Relaxed structures from a DFT study of these cases:
- an O vacancy with added N near the interface of amorphous Al2O3 on amorphous InGaZn4O7
- an O vacancy near the interface of amorphous Al2O3 on amorphous InGaZn4O7

They can include metastable forms and reference structures, such as a clean host or a free molecule. Learned potentials proposed many of the starting structures, and made any amorphous part.

A periodic cell (Al52Ga11In11NO154Zn44, charge +2, net moment 1 μB), relaxed in r2SCAN:
273
Lattice="11 0 0 0 11 0 0 0 25.5228" pbc="T T T"
Al 3.617 1.35 0.02
Zn 3.521 4.366 0.052
Zn 0.549 1.335 0.207
O 5.489 3.889 0.184
O 8.558 7.736 0.186
Al 10.667 4.564 0.363
Zn 2.22 6.991 0.444
Zn 5.086 8.65 0.412
Ga 6.639 0.484 0.523
Zn 10.504 7.886 0.47
O 6.994 9.712 0.592
In 7.559 5.806 0.689
O 3.202 8.853 0.809
Zn 8.613 2.3 1.416
O 2.977 5.576 1.44
O 6.013 7.188 1.435
O 3.922 1.878 1.682
O 10.416 1.545 1.831
O 6.87 1.36 2.122
O 7.752 3.974 2.069
O 0.885 7.582 2.096
In 7.745 8.438 2.135
O 10.835 4.454 2.156
In 5.693 3.179 2.264
Zn 4.457 6.499 2.364
Zn 1.345 5.668 2.591
O 8.713 6.595 2.585
Zn 2.363 8.892 2.655
Zn 10.713 10.882 2.791
Ga 3.047 0.945 3.037
O 9.542 9.347 2.965
O 1.667 10.677 3.026
Zn 0.335 2.752 3.167
O 4.884 4.868 3.309
Zn 10.483 7.66 3.517
In 8.955 4.798 3.634
O 3.804 7.886 3.612
O 6.955 9.564 3.671
Zn 6.324 0.588 3.829
O 2.159 2.416 3.817
O 4.407 10.96 3.783
O 5.449 2.485 4.381
O 1.958 5.438 4.447
Zn 5.248 8.956 4.43
In 3.45 3.832 4.634
Ga 8.663 9.998 4.615
O 10.205 3.345 4.714
O 10.299 0.149 4.795
Zn 5.754 5.764 4.803
O 0.951 8.362 4.818
O 9.97 6.297 5.055
Zn 2.623 7.268 5.06
Zn 1.05 10.313 5.192
O 7.678 0.434 5.336
O 7.572 5.006 5.26
Zn 4.331 0.575 5.643
O 6.373 7.381 5.571
In 0.386 4.808 5.745
O 8.935 8.635 5.835
Zn 9.446 1.585 5.867
Ga 8.147 6.846 5.908
O 2.477 0.267 6.146
In 6.464 3.247 6.143
O 4.667 4.66 6.064
O 5.031 9.767 6.197
In 10.791 7.933 6.569
O 1.835 3.585 6.681
O 3.306 7.702 6.805
Zn 6.644 10.79 6.87
O 5.429 1.466 7.024
Zn 1.534 1.667 6.95
O 8.217 2.467 7.105
Zn 5.384 8.141 7.219
Zn 2.919 9.608 7.321
O 0.607 6.148 7.438
O 0.842 9.479 7.414
O 10.738 1.502 7.569
O 8.748 6.84 7.735
Zn 4.725 5.138 7.919
O 6.276 4.032 8.196
Zn 2.375 6.812 8.197
O 6.769 9.605 8.39
Zn 4.228 1.187 8.515
Zn 9.701 2.849 8.499
Ga 1.977 3.842 8.528
O 5.631 6.758 8.537
Zn 0.073 10.827 8.538
Zn 6.995 2.301 8.708
Zn 7.339 5.599 8.817
O 2.609 2.151 8.927
Zn 10.296 5.687 8.925
O 3.884 10.306 8.887
O 3.164 5.12 9.075
In 8.342 8.474 9.092
O 8.845 4.447 9.32
O 0.462 3.997 9.528
O 9.54 10.099 9.621
O 2.448 7.714 9.844
O 5.689 1.379 9.873
O 8.565 2.015 10.033
Zn 5.739 10.249 10.01
O 1.184 10.964 10.163
O 10.501 7.069 10.267
O 7.566 7.058 10.422
Zn 5.566 7.287 10.383
In 2.875 9.634 10.629
Ga 8.611 0.34 10.771
In 2.081 1.718 10.936
Ga 8.435 3.646 11.045
Zn 3.603 5.103 11.012
Ga 1.147 7.243 11.012
O 4.811 8.881 11.195
Zn 10.833 9.935 11.247
Ga 5.464 2.437 11.324
O 6.626 3.886 11.314
O 7.188 10.409 11.329
Zn 0.379 4.425 11.475
O 3.794 3.225 11.626
Zn 9.047 6.93 11.702
O 3.362 0.345 11.837
O 9.533 4.906 11.887
O 1.851 5.738 11.971
O 4.934 6.153 11.972
O 1.217 8.789 12.001
O 9.89 0.401 12.088
O 0.784 2.677 12.273
O 9.318 8.672 12.566
Zn 6.445 5.233 12.748
O 8.474 2.567 12.897
Zn 4.86 7.974 12.917
O 5.645 1.529 13.016
Zn 7.689 9.6 12.999
Ga 10.192 1.914 13.105
Al 4.099 0.601 13.379
Zn 10.923 8.732 13.571
Zn 4.307 3.356 13.724
Al 2.396 6.079 13.687
O 7.797 6.15 13.801
O 10.679 6.73 13.805
Zn 9.34 5.062 13.858
O 3.211 7.613 13.885
Ga 7.133 2.114 14.082
O 6.377 8.444 14.115
Zn 1.556 2.544 14.221
O 3.295 1.789 14.344
O 6.221 3.845 14.287
O 4.235 10.085 14.286
O 10.55 3.781 14.434
O 2.997 4.592 14.407
O 0.082 1.232 14.517
N 0.783 6.502 14.539
O 7.188 10.812 14.583
O 1.171 9.642 14.705
Al 2.841 9.041 14.872
Al 7.291 7.25 15.113
Al 5.752 9.881 15.253
Al 0.269 10.899 15.576
O 7.883 1.893 15.833
O 9.622 10.187 15.922
Al 6.182 4.556 15.956
Al 8.12 0.158 16.055
Al 10.81 3.806 16.133
O 6.108 6.327 16.104
O 1.533 3.214 16.267
O 4.678 3.539 16.306
Al 2.98 4.292 16.267
O 8.699 7.431 16.295
O 2.44 6.052 16.411
Al 0.751 6.623 16.399
O 3.12 8.849 16.547
O 5.371 0.272 16.554
O 6.315 8.908 16.658
O 7.762 4.353 16.752
O 10.503 5.453 16.805
Al 9.654 8.769 17.023
O 0.884 0.452 17.054
Al 4.882 1.897 17.138
O 0.365 8.21 17.09
O 9.983 2.859 17.28
Al 8.118 2.689 17.49
Al 8.786 5.643 17.517
Al 1.574 1.925 17.581
Al 6.226 7.438 17.785
Al 1.967 8.881 17.82
O 7.713 10.944 17.775
O 3.303 1.573 17.911
Al 3.306 6.215 17.959
Al 6.03 10.268 17.987
O 6.271 2.535 18.129
O 3.097 4.486 18.137
O 4.936 6.432 18.507
O 7.619 6.569 18.532
O 2.319 7.372 18.709
O 9.499 9.431 18.67
O 1.105 2.85 19.016
O 5.751 8.805 19.014
O 2.242 10.155 18.957
O 8.792 1.928 19.064
Al 10.222 3.1 19.14
O 9.192 4.637 19.052
Al 8.934 0.154 19.239
O 5.15 0.258 19.335
Al 3.369 0.484 19.351
Al 5.828 3.053 19.752
Al 2.515 4.033 19.777
O 6.484 4.657 20.117
O 1.099 5.349 20.056
Al 8.151 5.628 20.131
Al 9.969 8.568 20.108
O 4.013 2.935 20.191
Al 5.221 5.871 20.182
O 0.684 8.488 20.25
O 10.663 0.293 20.292
O 9.262 7.049 20.422
Al 1.867 7.069 20.412
Al 1.18 10.219 20.502
Al 4.964 8.62 20.594
O 7.786 10.769 20.569
O 3.593 5.476 20.657
Al 6.156 0.312 20.913
O 2.458 0.491 20.884
O 10.466 3.091 20.968
O 3.261 8.307 21.027
O 6.055 2.052 21.194
O 5.845 7.166 21.199
Al 0.469 4.464 21.433
O 5.275 9.97 21.65
Al 10.723 1.482 21.693
O 9.519 9.195 21.697
Al 4.431 2.546 21.92
O 2.103 3.812 21.926
O 8.391 5.552 22.004
O 1.805 6.627 22.169
Al 9.02 7.303 22.191
Al 8.421 10.489 22.267
O 0.936 10.117 22.428
O 9.22 1.144 22.543
Al 3.261 5.306 22.512
Al 2.346 0.344 22.667
O 4.02 1.105 22.827
O 4.71 4.053 22.831
Al 2.975 8.043 22.805
O 1.057 1.663 22.941
O 6.833 0.293 22.991
O 10.748 4.831 23.008
O 7.628 7.936 23.019
Al 5.971 7.213 23.113
O 4.209 6.786 23.163
O 10.432 7.491 23.284
O 7.524 3.385 23.41
Al 8.913 4.599 23.365
Al 10.611 9.31 23.421
Al 5.064 10.523 23.41
O 3.258 9.814 23.509
Al 7.874 1.666 23.557
Al 0.803 6.348 23.703
Al 1.615 3.271 23.751
O 8.962 9.952 23.938
Al 6.023 4.219 24.035
O 2.251 5.049 24.06
O 5.74 8.845 24.108
O 6.552 5.871 24.213
O 1.94 7.835 24.267
Al 7.704 8.875 24.577
O 3.021 2.728 24.707
Al 2.115 9.556 25.034
O 5.043 0.38 25.11
O 0.398 3.16 25.121
O 9.055 4.718 25.149
O 0.295 9.511 25.131
O 7.992 1.474 25.279
O 2.164 0.329 25.433
O 0.334 6.13 25.458

A periodic cell (Al52Ga11In11NO154Zn44, charge +1), relaxed in r2SCAN:
273
Lattice="11 0 0 0 11 0 0 0 25.5228" pbc="T T T"
Al 3.602 1.35 0.043
Zn 3.524 4.383 0.057
Zn 0.536 1.337 0.216
O 5.49 3.908 0.192
O 8.531 7.74 0.181
Al 10.658 4.572 0.363
Zn 2.207 6.984 0.422
Zn 5.063 8.643 0.415
Ga 6.624 0.494 0.527
Zn 10.483 7.894 0.468
O 6.973 9.721 0.602
In 7.532 5.807 0.689
O 3.18 8.847 0.806
Zn 8.603 2.304 1.436
O 2.968 5.59 1.447
O 5.995 7.191 1.447
O 3.923 1.881 1.7
O 10.409 1.552 1.845
O 6.858 1.366 2.13
O 7.739 3.978 2.084
O 0.865 7.586 2.096
In 7.734 8.442 2.138
O 10.832 4.46 2.155
In 5.678 3.186 2.285
Zn 4.444 6.501 2.386
Zn 1.339 5.679 2.599
O 8.698 6.598 2.581
Zn 2.345 8.892 2.655
Zn 10.717 10.887 2.808
O 9.534 9.355 2.964
O 1.666 10.679 3.036
Ga 3.042 0.947 3.054
Zn 0.336 2.763 3.174
O 4.866 4.87 3.338
Zn 10.475 7.669 3.531
In 8.95 4.806 3.642
O 3.789 7.895 3.621
O 6.949 9.566 3.678
Zn 6.327 0.591 3.837
O 2.16 2.426 3.821
O 4.411 10.962 3.784
O 5.449 2.486 4.4
Zn 5.236 8.963 4.435
O 1.95 5.445 4.455
Ga 8.66 10.001 4.619
O 10.208 3.353 4.719
In 3.435 3.836 4.683
O 10.296 0.149 4.804
Zn 5.744 5.759 4.835
O 0.938 8.36 4.827
O 9.961 6.293 5.054
Zn 2.612 7.275 5.075
Zn 1.038 10.31 5.24
O 7.678 0.435 5.346
O 7.567 5.004 5.271
Zn 4.344 0.591 5.643
O 6.377 7.384 5.573
In 0.384 4.813 5.762
O 8.939 8.633 5.827
Zn 9.464 1.584 5.888
Ga 8.148 6.847 5.919
O 2.493 0.281 6.137
O 4.672 4.654 6.105
In 6.475 3.244 6.165
O 5.016 9.766 6.205
In 10.784 7.938 6.594
O 1.862 3.599 6.676
O 3.314 7.692 6.815
Zn 6.644 10.778 6.878
O 5.448 1.46 7.025
Zn 1.571 1.672 6.984
O 8.249 2.481 7.119
Zn 5.402 8.135 7.231
Zn 2.955 9.611 7.307
O 0.614 6.159 7.438
O 0.858 9.506 7.379
O 10.763 1.499 7.571
O 8.763 6.847 7.739
Zn 4.735 5.121 7.98
O 6.296 4.022 8.217
Zn 2.393 6.798 8.214
O 6.763 9.572 8.376
Zn 4.272 1.181 8.534
Zn 9.769 2.863 8.523
Ga 2.016 3.852 8.535
O 5.659 6.75 8.543
Zn 0.11 10.827 8.555
Zn 7.059 2.313 8.727
Zn 7.359 5.589 8.842
O 2.627 2.137 8.891
O 3.883 10.306 8.894
Zn 10.321 5.708 8.961
O 3.177 5.124 9.134
In 8.329 8.455 9.131
O 8.871 4.444 9.334
O 0.474 4.01 9.489
O 9.556 10.081 9.577
O 5.757 1.363 9.87
O 2.435 7.694 9.856
Zn 5.709 10.201 10.016
O 8.623 2.007 10.06
O 1.165 10.958 10.2
O 10.508 7.113 10.275
O 7.583 7.019 10.444
Zn 5.576 7.263 10.399
In 2.865 9.613 10.638
Ga 8.585 0.294 10.694
In 2.135 1.697 10.92
Ga 8.502 3.658 11.069
Ga 1.16 7.225 11.063
Zn 3.505 5.165 11.18
O 4.789 8.842 11.201
O 7.235 10.255 11.248
Ga 5.488 2.459 11.291
O 6.689 3.874 11.327
Zn 10.793 9.858 11.265
Zn 0.451 4.427 11.48
O 3.807 3.225 11.551
Zn 9.058 6.899 11.748
O 3.467 0.345 11.761
O 9.612 4.924 11.887
O 4.989 6.141 11.968
O 1.25 8.812 11.986
O 9.756 0.266 12.113
O 0.72 2.616 12.129
O 1.776 5.771 12.092
O 9.429 8.586 12.643
Zn 6.518 5.268 12.733
O 8.587 2.653 12.947
Zn 4.775 7.911 12.941
O 5.691 1.551 12.99
Ga 10.23 1.783 12.979
Zn 7.791 9.574 12.982
Al 4.123 0.601 13.347
Zn 4.28 3.36 13.646
Zn 0.085 8.632 13.624
O 7.965 6.137 13.73
Zn 9.484 4.991 13.875
O 3.12 7.63 13.907
Ga 7.156 2.199 14.036
O 6.4 8.403 14.043
Al 2.12 6.162 14.131
O 3.253 1.79 14.229
Zn 1.527 2.737 14.183
O 4.261 10.078 14.248
O 6.223 3.895 14.251
O 2.893 4.499 14.271
O 0.414 6.85 14.352
O 0.109 1.345 14.455
O 10.922 4.03 14.483
O 7.198 10.775 14.531
O 1.234 9.79 14.687
Al 2.846 9.084 14.892
Al 7.446 7.29 15.001
Al 5.779 9.835 15.184
Al 0.317 0.041 15.534
O 7.868 1.923 15.788
Al 6.13 4.555 15.929
O 8.926 7.874 15.897
O 9.655 10.465 15.92
Al 8.07 0.2 15.996
O 6.294 6.333 16.028
Al 10.803 6.907 16.013
N 2.419 6.056 16.092
Al 0.001 4.145 16.233
Al 2.997 4.226 16.195
O 1.598 3.142 16.281
O 4.682 3.484 16.272
O 9.742 5.551 16.404
O 5.385 0.25 16.511
O 3.146 8.9 16.568
O 6.309 8.892 16.62
O 1.041 5.706 16.665
O 7.475 4.186 16.966
O 0.254 8.346 17.01
Al 9.636 9.075 17.002
O 0.846 0.498 17.077
Al 4.875 1.848 17.133
O 9.999 3.144 17.288
Al 8.098 2.594 17.476
Al 1.588 1.937 17.578
Al 8.576 5.348 17.663
Al 6.215 7.424 17.712
Al 1.883 8.814 17.741
O 7.707 10.928 17.733
Al 3.226 6.28 17.756
O 3.304 1.526 17.921
Al 6.017 10.23 17.941
O 3.082 4.546 18.063
O 6.227 2.37 18.202
O 4.884 6.434 18.375
O 7.615 6.583 18.461
O 2.29 7.359 18.675
O 9.474 9.475 18.711
O 2.134 10.088 18.914
O 8.877 1.893 18.972
O 1.121 2.864 19.016
O 5.782 8.766 18.99
Al 10.245 3.123 19.132
O 9.133 4.62 19.202
O 5.086 0.145 19.323
Al 8.938 0.153 19.255
Al 3.31 0.36 19.287
Al 5.762 3.069 19.734
Al 2.49 4.081 19.67
O 6.419 4.688 20.073
O 1.071 5.314 20.065
Al 5.14 5.903 20.077
Al 9.937 8.553 20.111
O 3.971 3.017 20.176
Al 8.07 5.66 20.205
O 10.648 0.276 20.316
O 0.644 8.43 20.276
Al 1.881 7.03 20.375
O 9.143 7.087 20.441
Al 1.149 10.169 20.486
O 3.531 5.529 20.632
Al 4.966 8.632 20.566
O 7.759 10.821 20.569
O 2.452 0.429 20.848
Al 6.102 0.316 20.862
O 10.476 3.06 20.971
O 3.253 8.329 21.006
O 5.983 2.049 21.166
O 5.818 7.146 21.153
Al 0.482 4.424 21.449
Al 10.72 1.46 21.705
O 9.49 9.212 21.7
O 5.293 9.958 21.659
Al 4.362 2.574 21.895
O 2.106 3.806 21.994
O 8.347 5.571 22.048
O 1.79 6.631 22.16
Al 8.983 7.324 22.211
Al 8.385 10.504 22.27
O 0.924 10.096 22.424
Al 3.241 5.32 22.507
Al 2.34 0.327 22.631
O 9.209 1.149 22.56
O 3.99 1.117 22.804
O 4.691 4.067 22.826
Al 2.947 8.059 22.78
O 1.06 1.642 22.947
O 6.817 0.309 23.021
O 10.729 4.836 23.001
O 7.584 7.961 23.011
O 4.185 6.807 23.145
Al 5.94 7.22 23.094
O 10.404 7.497 23.287
O 7.51 3.39 23.414
Al 8.906 4.598 23.375
Al 10.586 9.318 23.417
Al 5.055 10.54 23.407
O 3.243 9.829 23.506
Al 7.863 1.672 23.575
Al 0.786 6.359 23.692
Al 1.623 3.268 23.767
O 8.936 9.954 23.942
Al 6.004 4.228 24.028
O 2.246 5.072 24.085
O 5.714 8.854 24.119
O 6.517 5.886 24.213
O 1.919 7.85 24.254
Al 7.668 8.886 24.579
O 3.018 2.734 24.734
Al 2.097 9.563 25.031
O 5.027 0.397 25.11
O 0.385 3.163 25.119
O 0.275 9.521 25.129
O 9.04 4.721 25.158
O 7.986 1.484 25.297
O 2.152 0.327 25.478
O 0.313 6.141 25.451

A periodic cell (Al52Ga11In11NO154Zn44, charge -1), relaxed in r2SCAN:
273
Lattice="11 0 0 0 11 0 0 0 25.5228" pbc="T T T"
Al 3.626 1.337 0.014
Zn 3.542 4.38 0.062
Zn 0.557 1.321 0.203
O 5.506 3.894 0.192
O 8.554 7.723 0.164
Al 10.672 4.559 0.355
Zn 2.207 6.991 0.436
Zn 5.078 8.616 0.388
Ga 6.642 0.47 0.538
Zn 10.496 7.883 0.486
O 7.005 9.702 0.574
In 7.549 5.786 0.692
O 3.203 8.849 0.794
Zn 8.61 2.263 1.449
O 2.965 5.586 1.435
O 5.985 7.175 1.425
O 3.944 1.832 1.68
O 10.418 1.521 1.812
O 6.869 1.327 2.139
O 7.747 3.94 2.063
O 10.837 4.44 2.142
O 0.873 7.577 2.101
In 7.735 8.421 2.115
In 5.688 3.158 2.283
Zn 4.442 6.488 2.389
O 8.637 6.55 2.538
Zn 1.337 5.662 2.594
Zn 2.365 8.899 2.647
Zn 10.746 10.844 2.778
O 9.54 9.325 2.906
O 1.681 10.681 2.899
Ga 3.049 0.929 3.051
Zn 0.315 2.725 3.16
O 4.817 4.83 3.302
Zn 10.478 7.669 3.545
In 8.928 4.777 3.63
O 3.789 7.895 3.604
O 6.945 9.588 3.615
O 2.147 2.409 3.773
Zn 6.275 0.616 3.894
O 4.374 10.964 3.858
O 5.521 2.494 4.358
O 1.944 5.454 4.444
Zn 5.291 8.897 4.432
Ga 8.631 10.007 4.559
O 10.266 0.142 4.737
O 10.171 3.309 4.688
In 3.384 3.802 4.697
Zn 5.714 5.677 4.799
O 0.886 8.356 4.851
O 9.945 6.25 4.977
Zn 2.577 7.309 5.052
O 7.69 0.432 5.348
O 7.55 4.976 5.258
Zn 0.905 10.276 5.365
O 6.297 7.327 5.504
In 0.356 4.779 5.716
O 8.886 8.577 5.692
Zn 4.259 0.372 5.777
Zn 9.426 1.563 5.887
Ga 8.066 6.825 5.865
O 4.657 4.6 6.078
O 2.412 0.153 6.225
In 6.442 3.188 6.178
O 5.224 9.727 6.179
O 1.835 3.523 6.558
In 10.673 7.884 6.592
O 3.248 7.806 6.774
Zn 6.713 10.794 6.945
O 5.4 1.424 7.011
Zn 1.532 1.613 7.019
O 8.2 2.445 7.155
Zn 5.302 8.137 7.228
O 0.542 6.128 7.37
O 0.584 9.555 7.361
O 10.695 1.464 7.526
Zn 2.632 9.534 7.595
O 8.699 6.861 7.666
Zn 4.69 5.062 7.971
Zn 2.378 6.744 8.111
O 6.265 4.025 8.198
Ga 1.962 3.835 8.438
Zn 9.704 2.855 8.522
O 5.569 6.748 8.508
O 6.839 9.626 8.473
Zn 4.265 1.215 8.571
Zn 10.981 10.876 8.643
O 2.558 2.119 8.818
Zn 7.03 2.36 8.811
Zn 7.277 5.632 8.844
O 3.067 5.155 8.913
Zn 10.192 5.697 8.864
O 3.865 10.337 8.904
O 0.317 3.941 9.233
In 8.41 8.457 9.19
O 8.752 4.477 9.362
O 2.1 8.084 9.436
O 9.487 10.177 9.717
O 5.713 1.42 9.931
O 10.264 7.26 10.038
O 8.588 2.064 10.114
Zn 5.717 10.201 10.055
O 1.128 0.026 10.239
O 7.474 7.059 10.434
Zn 5.466 7.165 10.393
Ga 0.992 7.358 10.713
In 2.831 9.662 10.669
Ga 8.517 0.379 10.831
In 2.139 1.749 10.923
Ga 8.43 3.719 11.131
Zn 0.336 4.413 11.21
O 4.713 8.799 11.154
Ga 5.391 2.532 11.358
O 3.686 3.204 11.361
O 6.614 3.93 11.395
O 1.601 5.798 11.398
Zn 10.769 9.99 11.399
O 7.122 10.41 11.413
O 3.467 0.355 11.79
O 9.595 5.007 11.848
Zn 3.337 5.092 11.815
Zn 8.928 6.958 11.751
O 1.214 8.765 11.904
O 0.661 2.702 12.07
O 4.963 6.164 12.051
O 9.722 0.386 12.228
O 9.441 8.665 12.568
Zn 6.522 5.321 12.823
O 8.511 2.7 12.936
Zn 4.851 7.974 12.925
O 5.617 1.705 13.133
Ga 10.204 1.949 13.076
Zn 7.832 9.639 13.05
Al 4.081 0.66 13.381
Zn 0.134 8.529 13.596
O 8.021 6.263 13.659
O 2.949 4.617 13.811
Zn 9.848 5.448 13.799
Zn 1.529 2.943 14.046
O 3.225 7.653 13.99
Ga 7.152 2.393 14.128
O 6.382 8.431 14.087
O 3.104 1.813 14.191
Zn 4.354 3.29 14.159
O 4.258 10.151 14.315
O 0.198 1.38 14.44
O 10.753 3.911 14.448
O 6.229 4.049 14.397
O 0.068 6.846 14.4
O 7.235 10.736 14.611
O 1.278 9.761 14.664
Al 2.97 6.112 14.752
Al 2.887 9.114 14.926
Al 7.536 7.361 14.984
Al 5.795 9.855 15.237
Al 0.39 0.055 15.487
O 7.852 1.923 15.817
O 9.754 10.479 15.95
Al 8.16 0.203 16.009
O 4.319 5.622 15.955
O 8.793 7.983 16.015
Al 5.97 4.788 16.059
Al 0.362 6.717 16.115
O 4.582 3.234 16.248
Al 10.909 3.93 16.174
O 6.685 6.428 16.193
O 1.589 3.166 16.336
N 1.957 5.882 16.253
Al 3.003 4.24 16.518
O 5.363 0.23 16.567
O 3.154 8.662 16.575
O 10.15 5.531 16.686
O 6.186 8.92 16.693
O 0.972 0.441 17.036
O 7.456 4.231 16.989
Al 9.753 9.019 16.973
O 0.357 8.264 17.058
Al 4.875 1.78 17.21
O 9.944 2.985 17.261
Al 8.04 2.618 17.514
Al 3.387 6.393 17.537
Al 1.604 1.903 17.603
Al 8.627 5.416 17.601
O 7.742 10.935 17.738
Al 6.381 7.468 17.758
Al 1.937 8.764 17.819
O 3.302 1.53 18.015
Al 6.061 10.229 17.971
O 6.227 2.378 18.242
O 3.25 4.63 18.204
O 4.987 6.551 18.418
O 7.729 6.595 18.577
O 2.425 7.306 18.678
O 9.553 9.465 18.697
O 2.211 10.077 18.936
O 8.848 1.885 19.03
O 1.118 2.882 19.003
Al 10.23 3.095 19.122
O 5.984 8.816 19.097
Al 8.954 0.13 19.231
O 9.157 4.579 19.152
O 5.12 0.158 19.345
Al 3.351 0.359 19.348
Al 2.545 4.117 19.733
Al 5.78 3.078 19.775
O 6.443 4.686 20.087
O 1.12 5.322 20.071
Al 5.177 5.918 20.065
Al 10.013 8.517 20.088
O 3.991 3.001 20.23
Al 8.145 5.644 20.174
O 0.729 8.424 20.248
O 10.706 0.277 20.319
Al 1.986 7.003 20.364
O 9.322 7.008 20.468
Al 1.192 10.16 20.505
Al 5.048 8.621 20.584
O 7.803 10.808 20.575
O 3.587 5.531 20.687
Al 6.152 0.307 20.871
O 2.485 0.41 20.893
O 10.489 3.064 20.971
O 3.329 8.313 21.016
O 6.015 2.037 21.196
O 5.857 7.129 21.191
Al 0.491 4.434 21.434
Al 10.747 1.466 21.695
O 9.534 9.186 21.674
O 5.323 9.966 21.669
Al 4.4 2.551 21.93
O 2.115 3.813 21.989
O 8.358 5.559 22.037
O 1.831 6.637 22.163
Al 9.036 7.305 22.201
Al 8.438 10.487 22.257
O 0.957 10.077 22.449
Al 3.276 5.315 22.526
O 9.247 1.138 22.562
Al 2.359 0.315 22.677
O 4.012 1.106 22.846
Al 2.993 8.041 22.783
O 1.08 1.643 22.94
O 4.712 4.046 22.856
O 6.859 0.287 23.023
O 10.746 4.841 22.993
O 7.631 7.941 23.003
Al 5.983 7.193 23.089
O 4.221 6.788 23.185
O 10.437 7.489 23.298
O 7.536 3.369 23.415
Al 8.92 4.594 23.366
Al 10.623 9.298 23.428
Al 5.09 10.519 23.409
O 3.286 9.798 23.503
Al 7.896 1.651 23.576
Al 0.817 6.352 23.691
Al 1.639 3.267 23.76
O 8.978 9.937 23.928
Al 6.035 4.209 24.037
O 2.261 5.064 24.085
O 5.754 8.832 24.104
O 6.56 5.863 24.211
O 1.945 7.838 24.255
Al 7.704 8.871 24.563
O 3.032 2.738 24.739
Al 2.121 9.546 25.017
O 5.054 0.371 25.108
O 0.4 3.153 25.107
O 9.059 4.71 25.146
O 0.3 9.503 25.143
O 8.001 1.462 25.297
O 2.17 0.328 25.366
O 0.33 6.129 25.449
